Relaxed point defects in AgAl2CuTe4 (I-4)

Each is one defect in a periodic cell, named by the atoms that it adds and removes. Nearby atoms may have rearranged, and its site needn't be the most stable one. Unless it was free, the lattice is the bulk crystal's, which may come from another functional.

One interstitial H atom (Ag6Al12Cu6HTe24, charge +1), relaxed in HSE06:
49
Lattice="3.0937 -9.281 -6.0614 3.0937 9.281 -6.0614 9.281 -3.0937 6.0614" pbc="T T T"
Cu 6.186 -3.069 -9.083
Al 9.279 -0.012 -9.092
Te 7.665 1.487 -7.657
Te 7.634 -4.662 -7.6
Te 4.721 -1.497 -7.617
Te 10.896 -1.495 -7.643
Te 4.725 4.672 -7.641
Al 6.168 -6.199 -6.051
Ag 3.093 -3.102 -6.058
Al 6.195 0.019 -6.073
Al 12.385 -0.023 -6.07
Ag 9.26 3.089 -6.079
Al 6.17 6.188 -6.066
Ag 9.3 -3.08 -6.048
Ag 3.118 3.118 -6.039
Te 7.676 -7.665 -4.478
Te 4.687 -4.724 -4.48
Te 7.631 -1.508 -4.486
Te 13.868 -1.492 -4.486
Te 4.683 1.456 -4.473
Te 10.895 1.49 -4.511
Te 7.682 4.721 -4.493
Te 4.693 7.659 -4.483
Te 10.88 -4.688 -4.439
Cu 9.562 -0.336 -3.306
Cu 3.09 -6.204 -3.053
Al 6.062 3.209 -3.116
Cu 9.278 -6.202 -3.028
Al 6.169 -3.131 -3.009
Al 12.411 -3.097 -3.002
Cu 3.055 -0.006 -3.037
Al 12.391 3.069 -3.003
Cu 9.266 6.198 -3.031
H 8.663 1.076 -2.511
Te 10.751 -7.792 -1.57
Te 7.805 -4.603 -1.58
Te 4.539 -1.624 -1.605
Te 1.614 1.599 -1.576
Te 10.752 4.577 -1.595
Te 10.809 -1.646 -1.508
Te 7.592 1.793 -1.382
Al 9.268 -3.132 0.017
Ag 12.375 6.175 -0.006
Ag 6.107 -0.13 0.07
Al 9.372 3.188 0.114
Te 10.763 -4.6 1.587
Te 7.809 -1.638 1.599
Te 10.79 1.605 1.614
Al 9.273 -0.002 3.059

One interstitial H atom (Ag6Al12Cu6HTe24, atomic moments summing to 0.5 μB), loosely relaxed in HSE06:
49
Lattice="3.0937 -9.281 -6.0614 3.0937 9.281 -6.0614 9.281 -3.0937 6.0614" pbc="T T T"
Cu 6.124 -3.041 -9.129
Al 9.261 0.001 -9.073
Cu 6.183 3.074 -9.102
Te 10.906 -1.498 -7.661
Te 7.561 -4.6 -7.637
Te 4.718 -1.496 -7.604
Te 7.646 1.483 -7.621
Te 4.711 4.672 -7.643
Al 6.176 -6.181 -6.064
Ag 9.292 -3.094 -6.084
Al 6.172 6.178 -6.063
Al 6.176 0.014 -6.032
Ag 3.112 3.115 -6.031
Ag 9.254 3.08 -6.044
Te 10.95 1.456 -4.568
Te 7.646 -7.653 -4.452
Te 4.689 -4.726 -4.471
Te 7.645 -1.515 -4.494
Te 13.88 -1.488 -4.497
Te 7.653 4.707 -4.474
Te 4.694 7.668 -4.492
Te 10.882 -4.647 -4.433
Te 4.687 1.488 -4.448
Cu 9.564 -0.287 -3.271
Cu 9.276 -6.173 -3.037
Al 6.182 -3.119 -3.017
Al 12.421 -3.091 -2.994
Cu 3.072 -0.001 -3.037
Al 12.372 3.055 -3.027
Al 6.078 3.199 -3.002
H 8.986 0.91 -2.352
Te 10.79 -7.787 -1.627
Te 7.79 -4.607 -1.564
Te 4.545 -1.627 -1.595
Te 1.611 1.602 -1.583
Te 10.732 4.552 -1.604
Te 10.835 -1.647 -1.524
Te 7.464 1.81 -1.31
Al 9.341 -9.296 -0.058
Ag 12.37 -6.207 0.003
Al 9.292 -3.128 -0.007
Al 9.229 3.165 0.038
Ag 12.357 6.16 -0.035
Ag 6.078 -0.141 0.113
Te 10.748 1.649 1.54
Te 10.762 -4.596 1.589
Te 7.832 -1.646 1.584
Cu 6.184 -3.1 3.008
Al 9.312 0.009 3.006

One interstitial H atom (Ag6Al12Cu6HTe24, charge -1), relaxed in HSE06:
49
Lattice="3.0937 -9.281 -6.0614 3.0937 9.281 -6.0614 9.281 -3.0937 6.0614" pbc="T T T"
Cu 6.352 -2.987 -9.031
Te 10.917 -1.464 -7.67
Te 7.662 1.509 -7.672
Te 4.714 4.732 -7.706
Te 7.708 -4.718 -7.61
Te 4.721 -1.481 -7.632
Al 6.091 -6.229 -6.165
Ag 3.215 3.014 -6.16
Ag 9.35 -3.096 -6.083
Al 6.207 0.014 -6.072
Ag 9.239 3.092 -6.036
Te 7.653 -7.611 -4.543
Te 4.684 -4.698 -4.538
Te 7.679 -1.506 -4.524
Te 13.867 -1.494 -4.527
Te 4.713 1.445 -4.464
Te 10.884 1.485 -4.49
Te 7.66 4.751 -4.473
Te 4.71 7.756 -4.544
Te 10.864 -4.703 -4.414
Al 6.22 -9.24 -3.066
Cu 3.083 -6.179 -3.098
Al 6.113 -3.05 -3.064
Cu 9.288 -0.032 -3.09
Cu 9.149 -6.095 -3.007
Al 12.389 -3.085 -3.033
Cu 2.912 0.132 -3.017
Al 6.202 3.093 -3.034
Al 12.27 3.164 -2.967
Cu 9.348 6.122 -2.96
Te 4.451 -1.567 -1.666
Te 1.398 1.799 -1.723
Te 10.668 -7.672 -1.577
Te 7.689 -4.515 -1.565
Te 10.749 -1.61 -1.59
Te 7.784 1.532 -1.639
Te 10.594 4.422 -1.436
Ag 6.1 -0.039 -0.08
Al 9.29 -9.251 -0.014
Ag 12.328 -6.135 0.015
Al 3.072 -3.08 -0.023
Al 9.221 -3.061 -0.005
Al 9.071 2.676 0.375
H 8.194 1.509 1.445
Te 7.717 -1.613 1.548
Te 10.687 -4.539 1.586
Te 11.13 1.65 1.578
Al 9.037 0.446 2.597
Ag 9.242 -3.103 5.869
